Relaxed surfaces of HfInCuS3 (Cmcm)

Miller indices refer to the conventional cell with roughly a = 3.7 Å, b = 13.6 Å, c = 9.7 Å. A slab's termination, or an adsorbate's site, needn't be the most stable one. Unless it was free, the lattice is the bulk crystal's, which may come from another functional.

A (010) slab (4 Cu, 4 Hf, 4 In and 12 S atoms), relaxed in r2SCAN+rVV10:
24
Lattice="3.6592 0 0 0 9.6911 0 0 0 29.1285" pbc="T T F"
In 0 7.268 7.935
S 1.83 5.31 9.369
S 1.83 9.227 9.369
S 0 2.423 10.231
Cu 1.83 7.268 10.508
Hf 0 0.06 11.123
Hf 0 4.786 11.123
Cu 1.83 2.423 11.646
S 0 7.268 11.949
S 1.83 0.473 12.844
S 1.83 4.372 12.844
In 1.83 7.268 14.337
In 0 2.423 14.791
S 0 5.319 16.285
S 0 9.218 16.285
S 1.83 2.423 17.179
Cu 0 7.268 17.482
Hf 1.83 4.906 18.005
Hf 1.83 9.631 18.005
Cu 0 2.423 18.621
S 1.83 7.268 18.897
S 0 0.464 19.759
S 0 4.381 19.759
In 1.83 2.423 21.194

A (010) slab (4 Cu, 4 Hf, 4 In and 12 S atoms), relaxed in r2SCAN+rVV10:
24
Lattice="3.6592 0 0 0 9.6911 0 0 0 28.5062" pbc="T T F"
In 0 2.423 7.836
S 0 5.289 9.06
S 0 9.248 9.06
S 1.83 2.423 9.97
Cu 0 7.268 10.167
Hf 1.83 4.9 10.771
Hf 1.83 9.637 10.771
Cu 0 2.423 11.466
S 1.83 7.268 11.632
S 0 0.442 12.529
S 0 4.404 12.529
In 0 7.268 14.147
In 1.83 2.423 14.359
S 1.83 5.287 15.977
S 1.83 9.249 15.977
S 0 2.423 16.875
Cu 1.83 7.268 17.04
Hf 0 0.054 17.735
Hf 0 4.792 17.735
Cu 1.83 2.423 18.339
S 0 7.268 18.536
S 1.83 0.444 19.446
S 1.83 4.402 19.446
In 1.83 7.268 20.67
